Relaxed structures from a DFT study of an O vacancy holding one H in amorphous InGaZnO4

They can include metastable forms and reference structures, such as a clean host or a free molecule. Learned potentials proposed many of the starting structures, and made any amorphous part.

A periodic cell (Ga24HIn24O95Zn24, charge +1), relaxed in HSE06:
168
Lattice="12.8387 0 0 0 12.8387 0 0 0 12.8387" pbc="T T T"
O 9.51 3.007 0.038
O 2.455 6.1 0.099
O 12.632 9.355 0.129
O 6.586 3.72 0.228
In 12.697 12.652 0.166
O 9.835 6.573 0.44
In 6.574 12.214 0.414
Zn 3.081 10.583 0.498
Zn 11.509 2.881 0.56
O 9.928 9.688 0.585
O 7.102 10.009 0.573
In 0.813 7.652 0.686
In 8.49 8.192 0.692
In 1.676 2.395 0.801
Ga 5.191 2.729 0.841
Zn 9.42 11.54 0.907
O 2.729 8.562 0.987
O 5.402 0.954 1.085
O 4.999 6.157 1.074
Zn 8.213 3.642 1.334
O 1.524 11.665 1.317
O 4.787 11.164 1.453
O 11.249 11.918 1.528
O 12.711 1.522 1.56
Ga 3.433 5.238 1.578
Zn 11.643 9.995 1.733
Zn 10.975 6.073 1.948
O 11.121 4.142 2.023
O 8.011 12.268 2.024
O 1.96 4.047 2.093
O 12.834 6.719 2.346
Zn 4.229 12.791 2.291
O 2.661 1.229 2.382
O 4.627 3.646 2.419
In 6.2 9.901 2.495
O 7.49 2.347 2.626
O 7.612 8.205 2.604
O 7.629 5.163 2.685
Zn 6.086 6.71 2.67
Ga 3.11 8.142 2.813
Zn 11.708 0.39 2.936
Ga 1.68 12.509 2.933
Ga 8.427 0.87 3.059
O 2.934 6.307 3.073
O 4.881 8.416 3.186
O 10.171 1.47 3.306
Ga 10.844 3.193 3.538
O 10.053 6.784 3.521
In 3.044 2.834 3.635
In 0.785 5.148 3.606
O 1.744 9.012 3.614
O 11.369 9.368 3.555
In 6.354 3.737 3.678
Zn 9.314 8.523 3.695
Zn 0.001 8.116 3.861
Ga 8.799 5.639 4.039
O 3.15 11.929 3.966
O 0.316 12.746 4.086
O 5.512 5.62 4.334
O 12.429 3.523 4.43
O 6.056 10.613 4.428
O 9.542 4.018 4.538
O 7.905 0.201 4.791
O 4.408 1.901 4.842
O 2.398 4.372 4.821
Ga 3.694 5.689 4.887
Zn 2.18 10.351 4.901
O 0.148 6.588 5.033
H 7.3 0.894 5.116
Zn 5.066 8.951 5.173
O 9.039 9.553 5.236
Zn 4.094 0.048 5.414
O 6.997 3.077 5.547
In 10.994 10.14 5.524
O 3.688 7.337 5.637
O 8.16 5.776 5.813
Ga 6.863 11.506 5.756
O 10.799 12.201 5.752
O 0.5 10.453 5.981
Ga 8.663 3.636 6.128
O 3.634 9.978 6.231
In 12.816 12.481 6.188
Zn 9.421 0.464 6.403
In 6.124 6.153 6.432
O 6.318 8.167 6.417
O 5.846 0.074 6.474
In 12.327 3.213 6.47
O 10.308 2.445 6.571
In 5.07 2.761 6.609
O 4.464 4.785 6.625
O 0.537 1.508 6.822
Ga 0.029 6.364 6.797
Zn 8.095 8.868 6.752
O 2.694 12.635 6.883
O 0.773 4.673 7.191
O 11.383 9.098 7.267
O 7.328 10.637 7.299
Zn 9.336 6.087 7.43
In 3.001 8.155 7.357
O 11.263 5.788 7.6
Ga 7.253 0.799 7.724
O 3.264 2.545 7.749
O 0.93 7.717 7.688
Ga 3.249 11.097 7.665
Ga 2.038 1.229 7.848
O 8.732 4.191 7.916
Ga 0.183 9.842 7.873
In 2.636 4.466 8.102
O 6.328 2.377 8.167
O 12.45 11.629 8.23
O 8.87 7.755 8.267
Zn 5.959 9.801 8.401
O 2.052 9.916 8.45
In 9.918 2.377 8.633
O 6.28 6.006 8.592
O 3.083 6.362 8.646
O 4.544 8.514 8.842
Zn 10.481 8.837 8.954
O 4.487 11.191 8.996
O 11.891 3.16 9.065
Ga 11.769 5.011 9.208
In 6.981 3.989 9.327
Ga 4.747 6.719 9.34
O 7.129 0.03 9.368
O 1.389 0.781 9.5
O 10.276 0.546 9.585
Ga 0.936 7.623 9.614
Ga 11.351 11.899 9.647
O 0.484 5.846 9.728
O 12.588 9.048 9.736
O 10.001 10.585 9.904
Zn 5.346 12.648 10.023
O 7.125 9.406 10.088
O 8.632 2.731 10.224
O 2.253 3.674 10.193
In 8.033 7.428 10.176
Zn 3.502 9.784 10.195
In 8.101 11.342 10.268
O 5.261 3.97 10.517
O 3.999 1.041 10.634
In 0.215 2.164 10.625
O 10.598 5.251 10.587
O 7.731 5.41 10.817
Ga 2.454 0.061 10.881
Ga 3.844 2.905 10.868
O 10.047 8.047 10.855
O 2.062 8.2 10.982
O 4.58 6.588 11.137
Zn 0.749 10.021 11.262
O 12.144 11.457 11.304
Zn 9.165 4.252 11.433
O 2.438 11.129 11.356
O 6.12 11.431 11.408
In 9.509 1.306 11.517
In 1.294 5.123 11.527
Zn 10.899 9.753 11.692
Ga 10.869 6.658 11.755
Ga 6.211 9.476 11.814
O 11.543 1.381 11.892
O 4.406 9.248 11.921
O 1.444 0.964 12.103
In 6.015 5.482 12.13
O 7.056 7.67 12.098
O 8.598 12.416 12.122
O 12.607 6.489 12.213
Ga 3.492 7.629 12.223
O 0.332 3.495 12.29
O 3.597 3.1 12.741

A periodic cell (Ga24HIn24O95Zn24, charge +1), relaxed in r2SCAN:
168
Lattice="12.8387 0 0 0 12.8387 0 0 0 12.8387" pbc="T T T"
O 9.528 3.022 0.064
O 2.45 6.12 0.126
O 12.636 9.383 0.114
O 6.617 3.732 0.232
In 12.713 12.671 0.156
O 9.804 6.543 0.41
In 6.563 12.252 0.372
O 7.114 10.023 0.485
Zn 3.093 10.607 0.467
Zn 11.536 2.909 0.576
In 8.492 8.204 0.633
O 9.939 9.712 0.577
In 0.815 7.671 0.671
In 1.701 2.414 0.781
Ga 5.192 2.759 0.823
O 2.749 8.599 0.977
Zn 9.409 11.555 0.957
O 5.393 0.985 1.082
O 5.006 6.21 1.08
O 1.531 11.661 1.297
Zn 8.234 3.64 1.38
O 4.794 11.185 1.405
O 11.245 11.959 1.537
O 12.726 1.54 1.555
Ga 3.445 5.264 1.591
Zn 11.666 10.035 1.715
Zn 10.959 6.09 1.92
O 11.118 4.164 2.039
O 7.956 12.276 2.01
O 1.953 4.07 2.088
O 12.816 6.743 2.333
Zn 4.247 12.8 2.289
O 2.677 1.238 2.36
O 4.609 3.691 2.389
In 6.224 9.924 2.439
O 7.624 8.228 2.567
O 7.508 2.348 2.685
O 7.632 5.179 2.701
Zn 6.11 6.728 2.67
Ga 3.134 8.174 2.795
Ga 1.691 12.519 2.908
Zn 11.702 0.449 2.951
O 2.934 6.34 3.087
Ga 8.391 0.827 3.163
O 4.903 8.44 3.2
O 10.159 1.518 3.348
O 10.068 6.797 3.491
O 11.372 9.393 3.52
In 3.021 2.852 3.626
Ga 10.794 3.251 3.573
In 0.753 5.163 3.59
Zn 9.362 8.551 3.624
O 1.751 9.023 3.596
In 6.333 3.741 3.689
Zn 12.835 8.142 3.836
O 3.176 11.945 3.947
Ga 8.754 5.735 4.084
O 0.334 12.763 4.067
O 5.503 5.647 4.332
O 12.407 3.551 4.438
O 6.032 10.649 4.376
O 9.53 4.127 4.632
O 4.448 1.952 4.795
O 2.376 4.391 4.832
O 8.212 12.811 4.777
Ga 3.68 5.701 4.87
Zn 2.185 10.371 4.868
O 0.179 6.636 5.025
Zn 5.085 9.038 5.167
O 9.044 9.546 5.191
Zn 4.144 0.079 5.37
In 11.008 10.152 5.509
Ga 6.953 11.694 5.509
O 6.962 3.309 5.63
O 3.835 7.312 5.707
O 8.119 6.246 5.766
O 10.892 12.2 5.777
O 0.525 10.427 5.966
Ga 8.714 3.453 6.142
Zn 9.456 0.492 6.196
O 3.615 9.96 6.197
In 0.058 12.479 6.185
O 5.877 0.142 6.397
In 6.057 6.257 6.426
O 10.341 2.395 6.538
In 12.348 3.231 6.486
In 5.08 2.774 6.607
O 6.26 8.347 6.597
Zn 8.17 8.696 6.617
O 4.44 4.798 6.654
O 0.582 1.53 6.81
Ga 0.017 6.387 6.785
O 2.705 12.637 6.827
O 7.333 10.719 7.137
O 0.787 4.707 7.18
Zn 9.335 6.078 7.337
O 11.383 9.086 7.256
In 2.988 8.154 7.362
Ga 7.301 0.928 7.572
O 11.253 5.775 7.567
Ga 3.264 11.1 7.623
O 0.92 7.738 7.688
Ga 2.072 1.219 7.838
O 3.302 2.528 7.765
H 7.381 11.419 7.838
O 8.734 4.211 7.852
Ga 0.194 9.824 7.864
In 2.65 4.462 8.069
O 6.288 2.343 8.229
O 8.901 7.755 8.229
O 12.49 11.621 8.231
Zn 5.963 9.605 8.269
O 2.067 9.936 8.451
In 9.918 2.301 8.618
O 6.286 6.071 8.599
O 3.027 6.357 8.692
O 4.489 8.477 8.895
O 4.556 11.14 8.902
O 11.894 3.139 9.008
Zn 10.498 8.813 8.951
O 7.176 12.587 9.014
Ga 11.747 4.995 9.184
In 6.998 4.012 9.293
Ga 4.707 6.679 9.37
O 1.424 0.751 9.483
O 10.238 0.487 9.608
Ga 0.936 7.606 9.625
Ga 11.385 11.888 9.641
O 0.461 5.832 9.719
O 12.588 9.041 9.736
O 10.043 10.559 9.91
Zn 5.408 12.635 9.85
O 7.126 9.417 9.998
In 8.009 7.409 10.106
O 8.632 2.716 10.211
O 2.231 3.635 10.178
Zn 3.523 9.806 10.159
In 8.164 11.35 10.334
O 5.251 4.008 10.466
O 4.076 1.021 10.569
In 0.284 2.195 10.598
O 10.587 5.218 10.573
Ga 3.869 2.893 10.819
O 7.741 5.394 10.801
O 10.031 8.039 10.844
Ga 2.512 0.063 10.864
O 2.035 8.197 11.017
O 4.543 6.559 11.165
Zn 0.775 10.027 11.245
O 2.474 11.129 11.335
O 6.157 11.492 11.324
O 12.181 11.466 11.297
In 9.557 1.33 11.546
Zn 9.152 4.245 11.453
In 1.311 5.141 11.522
Ga 10.857 6.64 11.73
Ga 6.217 9.49 11.734
Zn 10.927 9.74 11.687
O 11.592 1.412 11.867
O 4.417 9.273 11.89
O 7.036 7.668 12.038
O 1.497 0.972 12.084
In 6.037 5.508 12.142
O 8.613 12.445 12.14
O 12.592 6.49 12.209
Ga 3.501 7.653 12.235
O 0.34 3.517 12.298
O 3.614 3.112 12.693

A periodic cell (Ga24HIn24O95Zn24, charge +1), relaxed in HSE06:
168
Lattice="12.8387 0 0 0 12.8387 0 0 0 12.8387" pbc="T T T"
O 2.463 6.11 0.105
O 12.648 9.365 0.134
In 12.716 12.676 0.153
O 6.685 3.778 0.316
O 9.836 6.605 0.43
In 6.575 12.255 0.363
O 7.097 10.044 0.495
Zn 3.075 10.603 0.471
Zn 11.483 2.892 0.567
In 8.505 8.238 0.644
O 9.937 9.742 0.572
In 0.819 7.656 0.68
In 1.697 2.414 0.79
Ga 5.257 2.776 0.843
Zn 9.427 11.592 0.923
O 2.746 8.578 0.962
O 5.448 1 1.099
O 5.019 6.183 1.075
O 1.522 11.685 1.305
Zn 8.388 3.671 1.412
O 4.785 11.199 1.392
O 12.697 1.582 1.543
O 11.261 11.975 1.531
Ga 3.456 5.261 1.575
Zn 11.663 10.049 1.717
O 10.712 4.114 2.001
Zn 10.921 6.067 1.963
O 7.984 12.332 1.966
O 1.979 4.065 2.077
O 12.804 6.692 2.319
Zn 4.245 12.821 2.258
O 2.671 1.243 2.363
O 4.649 3.682 2.417
In 6.193 9.918 2.423
O 7.636 8.263 2.556
O 7.59 2.404 2.727
Zn 6.12 6.735 2.666
O 7.654 5.246 2.761
Ga 3.124 8.158 2.788
Zn 11.716 0.468 2.942
Ga 1.7 12.519 2.925
O 2.921 6.327 3.066
Ga 8.392 0.831 3.166
O 4.893 8.434 3.168
O 10.166 1.489 3.447
O 10.087 6.802 3.546
O 11.371 9.396 3.529
In 3.057 2.856 3.607
Ga 10.716 3.254 3.598
In 0.823 5.202 3.601
Zn 9.355 8.556 3.626
O 1.736 9.02 3.563
In 6.378 3.799 3.67
Zn 12.824 8.13 3.831
O 3.175 11.941 3.947
O 0.342 12.788 4.073
Ga 8.777 5.748 4.151
O 12.371 3.612 4.347
O 5.493 5.68 4.348
O 6.053 10.604 4.361
O 9.498 4.121 4.712
O 4.387 1.946 4.849
O 2.386 4.381 4.807
O 8.2 12.777 4.758
Ga 3.678 5.709 4.899
Zn 2.194 10.339 4.865
O 0.175 6.633 5.028
Zn 5.069 9.009 5.157
O 9.053 9.511 5.222
Zn 4.123 0.076 5.392
In 10.997 10.13 5.523
Ga 6.95 11.657 5.5
O 6.901 3.416 5.643
O 3.705 7.368 5.631
O 8.142 6.319 5.806
O 10.904 12.161 5.8
O 0.541 10.428 5.972
Zn 9.493 0.516 6.105
Ga 8.663 3.378 6.179
O 3.626 9.976 6.201
In 0.059 12.459 6.183
O 5.887 0.113 6.368
In 12.382 3.213 6.378
In 6.087 6.202 6.424
O 10.394 2.396 6.543
In 5.013 2.847 6.6
O 4.38 4.854 6.636
O 6.224 8.291 6.588
Zn 8.148 8.592 6.586
O 0.57 1.515 6.796
Ga 0.001 6.392 6.787
O 2.714 12.646 6.872
O 7.305 10.702 7.137
O 0.749 4.688 7.158
O 11.408 9.079 7.255
Zn 9.337 6.05 7.389
In 2.997 8.148 7.357
Ga 7.254 0.953 7.53
O 11.26 5.813 7.613
Ga 3.264 11.091 7.631
O 0.935 7.714 7.689
Ga 2.054 1.232 7.845
O 3.243 2.577 7.76
H 7.343 11.419 7.814
O 8.728 4.192 7.851
Ga 0.208 9.821 7.867
In 2.577 4.478 8.122
O 6.236 2.368 8.185
O 12.512 11.613 8.239
O 8.888 7.739 8.266
Zn 5.969 9.583 8.262
O 2.077 9.913 8.442
In 9.963 2.307 8.601
O 6.236 5.977 8.562
O 3.03 6.354 8.696
O 4.497 8.458 8.879
Zn 10.496 8.82 8.937
O 4.547 11.127 8.914
O 7.177 12.607 8.982
O 11.895 3.146 9.081
Ga 11.764 4.997 9.199
In 6.987 3.991 9.288
Ga 4.716 6.668 9.359
O 1.42 0.783 9.498
O 10.265 0.49 9.566
Ga 0.955 7.595 9.617
Ga 11.39 11.877 9.634
O 0.495 5.811 9.72
O 12.608 9.027 9.731
Zn 5.407 12.625 9.846
O 10.032 10.569 9.887
O 7.133 9.419 10.011
O 8.633 2.696 10.152
O 2.261 3.647 10.225
In 8.06 7.436 10.162
Zn 3.523 9.794 10.16
In 8.152 11.356 10.296
O 4.068 1.016 10.574
In 0.267 2.187 10.624
O 5.314 3.945 10.552
O 10.598 5.251 10.581
O 7.738 5.412 10.777
Ga 2.503 0.069 10.869
Ga 3.885 2.882 10.865
O 10.06 8.055 10.857
O 2.06 8.192 10.996
O 4.588 6.556 11.158
Zn 0.772 10.012 11.247
O 2.464 11.135 11.337
O 12.171 11.449 11.301
O 6.173 11.503 11.322
Zn 9.154 4.228 11.378
In 9.565 1.307 11.484
In 1.301 5.127 11.538
Ga 10.873 6.655 11.749
Ga 6.224 9.499 11.737
Zn 10.928 9.756 11.688
O 11.596 1.362 11.849
O 4.429 9.259 11.881
O 1.499 0.978 12.099
In 6.059 5.483 12.143
O 7.072 7.69 12.056
O 8.623 12.439 12.09
O 12.616 6.501 12.194
Ga 3.508 7.641 12.21
O 0.322 3.513 12.316
O 3.65 3.092 12.736
O 9.528 2.976 12.795
